Relaxed point defects in RuAsTe (P21/c)

Each is one defect in a periodic cell, named by the atoms that it adds and removes. Nearby atoms may have rearranged, and its site needn't be the most stable one. Unless it was free, the lattice is the bulk crystal's, which may come from another functional.

One interstitial H atom (As24HRu24Te24, charge -1), loosely relaxed in r2SCAN+rVV10:
73
Lattice="1.2046 0 11.7799 8.9549 -6.3089 -5.8499 8.9549 6.3089 -5.8499" pbc="T T T"
As 12.051 0.903 -7.77
Ru 14.279 -0.056 -7.548
Ru 11.284 -3.204 -7.047
Ru 11.287 3.093 -7.041
As 13.509 -2.25 -6.825
Te 10.28 -0.785 -6.61
Te 16.659 -0.78 -6.592
Te 13.986 0.78 -5.038
As 10.764 -4.061 -4.838
As 10.767 2.224 -4.832
Ru 12.98 -3.103 -4.623
Ru 12.983 3.205 -4.619
Ru 10.009 0.032 -4.116
Ru 16.38 0.065 -4.074
As 12.215 -0.911 -3.875
Te 9.002 -2.366 -3.685
Te 9.003 3.929 -3.686
Te 6.317 -3.953 -2.136
Te 12.696 -3.947 -2.101
Te 6.313 2.361 -2.13
Te 12.71 2.352 -2.104
As 9.474 -5.399 -1.899
As 3.068 0.912 -1.938
As 15.852 0.911 -1.865
Ru 5.251 -0.069 -1.724
Ru 11.813 -0.075 -1.676
Ru 18.063 -0.054 -1.657
As 9.494 0.883 -1.745
Ru 8.704 -3.208 -1.171
Ru 8.698 3.127 -1.175
As 4.541 -2.259 -0.981
As 10.925 4.056 -0.953
As 10.942 -2.238 -0.95
Te 1.324 -0.793 -0.773
Te 7.586 -0.828 -0.793
Te 14.122 -0.789 -0.693
H 9.547 0.519 -0.246
Te 5.017 0.785 0.795
Te 11.491 0.799 0.868
Te 17.786 0.793 0.864
As 8.182 -4.055 1.039
As 8.18 2.256 1.028
As 14.56 2.256 1.071
Ru 10.396 -3.088 1.249
Ru 10.405 3.212 1.262
Ru 1.053 0.053 1.743
Ru 7.412 0.053 1.749
Ru 13.841 0.061 1.826
As 3.263 -0.914 1.96
As 9.638 -0.888 1.962
As 16.034 -0.91 2.027
As 9.633 5.402 1.984
Te 6.415 -2.36 2.189
Te 12.795 -2.353 2.22
Te 6.414 3.945 2.187
Te 12.789 3.952 2.223
Te 10.105 -3.934 3.77
Te 10.109 2.366 3.773
As 6.892 0.907 3.961
Ru 2.731 -0.062 4.163
Ru 9.104 -0.053 4.185
Ru 6.131 -3.203 4.708
Ru 6.138 3.096 4.705
As 8.345 -2.241 4.925
As 8.349 4.06 4.926
Te 5.12 -0.783 5.123
Te 2.443 0.791 6.682
Te 8.815 0.79 6.722
As 5.597 2.252 6.91
Ru 7.82 -3.094 7.131
Ru 7.815 3.207 7.132
Ru 4.82 0.066 7.635
As 7.045 -0.898 7.854

One interstitial H atom (As64HRu64Te64, charge +1), relaxed in r2SCAN+rVV10:
193
Lattice="8.9549 12.6177 -5.8499 -8.9549 12.6177 5.8499 16.5309 0 5.9567" pbc="T T T"
Ru 10.002 12.677 -4.108
As 12.213 11.7 -3.878
Te 9.003 10.252 -3.692
Te 6.325 8.691 -2.129
Te 6.317 14.987 -2.124
Te 12.693 14.976 -2.095
As 3.104 7.23 -1.939
As 3.101 13.528 -1.931
As 9.468 13.523 -1.895
As 15.851 13.522 -1.872
As 3.1 19.835 -1.933
Ru 5.324 6.278 -1.715
Ru 5.318 12.568 -1.707
Ru 11.687 12.563 -1.682
Ru 18.066 12.565 -1.654
Ru 5.317 18.877 -1.708
Ru 2.36 3.08 -1.185
Ru 2.341 9.411 -1.201
Ru 8.716 9.412 -1.173
Ru 2.342 15.72 -1.2
Ru 8.712 15.72 -1.171
Ru 15.084 15.715 -1.151
Ru 2.344 22.03 -1.201
Ru 15.088 9.409 -1.145
As 4.591 4.115 -0.999
As 4.555 10.379 -0.976
As 4.556 16.684 -0.976
As 10.928 16.682 -0.951
As 10.933 10.37 -0.947
As 17.304 10.372 -0.923
Te 1.34 5.531 -0.787
Te 7.721 5.531 -0.758
Te 1.34 11.832 -0.781
Te 7.71 11.83 -0.751
Te 1.341 18.14 -0.782
Te 14.085 11.828 -0.726
Te 20.457 11.83 -0.699
Te 7.71 18.143 -0.75
H 3.552 2.268 -0.256
Te 5.033 7.109 0.808
Te 11.402 7.099 0.838
Te 5.029 13.41 0.812
Te 11.4 13.407 0.84
Te 5.029 19.716 0.812
Te 11.401 19.716 0.837
Te 17.772 13.408 0.865
Te 24.134 13.407 0.894
As 1.808 8.563 1.007
As 8.183 8.557 1.035
As 1.811 14.866 1.007
As 8.182 14.865 1.038
As 1.814 21.173 1.005
As 8.186 21.171 1.033
As 1.738 2.278 1.066
As 14.555 8.555 1.061
As 14.554 14.863 1.061
As 20.923 14.866 1.088
Ru 4.025 3.189 1.209
Ru 4.025 9.521 1.229
Ru 4.026 15.829 1.231
Ru 4.028 22.138 1.23
Ru 10.398 9.518 1.256
Ru 16.77 9.52 1.283
Ru 10.4 15.828 1.254
Ru 16.768 15.828 1.28
Ru 1.055 6.362 1.733
Ru 1.051 12.673 1.738
Ru 1.052 18.984 1.737
Ru 7.418 6.362 1.762
Ru 13.797 6.362 1.792
Ru 7.422 12.672 1.765
Ru 13.794 12.672 1.791
Ru 20.165 12.673 1.819
Ru 7.423 18.981 1.766
Ru 13.794 18.981 1.789
As 3.275 5.415 1.959
As 9.64 5.404 1.986
As 16.012 5.403 2.012
As 3.268 11.714 1.962
As 9.638 11.71 1.986
As 16.01 11.712 2.015
As 22.378 11.711 2.044
As 3.267 18.021 1.961
As 9.64 18.02 1.988
As 16.01 18.02 2.013
Te 6.426 3.938 2.185
Te 12.792 3.944 2.21
Te 0.019 3.973 2.178
Te 0.047 10.254 2.158
Te 6.419 10.253 2.184
Te 12.791 10.25 2.209
Te 19.161 10.255 2.236
Te 0.049 16.565 2.156
Te 6.419 16.562 2.185
Te 12.791 16.562 2.208
Te 19.16 16.562 2.237
Te 6.427 22.863 2.187
Te -2.632 8.676 3.722
Te 3.739 8.677 3.749
Te -2.636 14.99 3.723
Te 3.739 14.986 3.75
Te 10.112 2.368 3.776
Te 10.11 8.675 3.776
Te 16.479 8.681 3.802
Te 10.111 14.986 3.775
Te 16.481 14.986 3.802
Te 3.742 21.293 3.751
Te 10.111 21.294 3.775
Te 16.482 21.294 3.798
As 0.521 7.219 3.945
As -5.881 13.476 3.883
As 0.52 13.529 3.944
As 0.525 19.841 3.943
As 6.89 7.218 3.971
As 13.261 7.217 3.997
As 6.89 13.526 3.972
As 13.262 13.527 3.997
As 6.892 19.835 3.974
As 13.262 19.836 3.996
Ru -3.643 12.566 4.146
Ru 2.736 6.253 4.164
Ru 9.105 6.256 4.192
Ru 15.48 6.257 4.222
Ru 2.735 12.567 4.17
Ru 9.107 12.565 4.192
Ru 15.478 12.566 4.222
Ru 2.737 18.876 4.168
Ru 9.108 18.874 4.195
Ru 15.479 18.876 4.22
Ru 12.504 3.102 4.731
Ru -0.239 9.409 4.676
Ru 6.13 9.409 4.702
Ru 12.503 9.408 4.73
Ru -0.244 15.721 4.676
Ru 6.133 15.719 4.707
Ru 12.504 15.719 4.729
Ru 12.503 22.028 4.73
As 8.347 4.064 4.925
As -4.393 10.367 4.87
As 1.977 10.373 4.898
As 8.346 10.372 4.922
As 1.977 16.683 4.898
As 8.347 16.682 4.925
As 14.717 22.989 4.949
As 14.714 4.069 4.955
As 14.717 10.375 4.952
As 14.719 16.684 4.951
Te 5.129 5.52 5.122
Te 11.499 5.522 5.147
Te -7.628 11.82 5.075
Te -1.238 11.828 5.094
Te 5.129 11.83 5.122
Te 11.501 11.825 5.137
Te 5.13 18.139 5.123
Te 11.502 18.139 5.146
Te 8.814 7.098 6.711
Te 15.186 7.103 6.739
Te -3.898 13.366 6.687
Te 2.448 13.409 6.688
Te 8.814 13.404 6.705
Te 15.189 13.41 6.741
Te 8.817 19.718 6.713
Te 15.192 19.722 6.736
As 5.599 8.555 6.909
As 11.971 8.554 6.935
As -0.762 14.861 6.882
As 5.6 14.865 6.911
As 11.976 14.86 6.929
As 11.969 21.176 6.934
Ru 1.446 9.517 7.104
Ru 7.814 9.519 7.13
Ru 1.444 15.83 7.105
Ru 7.821 15.828 7.137
Ru 14.186 3.213 7.161
Ru 14.186 9.52 7.16
Ru 14.185 15.832 7.161
Ru 14.186 22.14 7.159
Ru -1.52 12.67 7.617
Ru 4.841 12.672 7.642
Ru 11.208 6.364 7.666
Ru 11.21 12.668 7.653
Ru 11.213 18.983 7.668
As 0.695 11.708 7.84
As 13.421 5.406 7.89
As 7.055 11.709 7.863
As 13.428 11.711 7.889
As 13.433 18.032 7.881
Te 10.207 10.247 8.08
Te 3.838 10.252 8.059
Te 10.217 16.558 8.08
Te 7.519 14.981 9.649
As 4.305 13.526 9.848
Ru 6.526 12.565 10.073
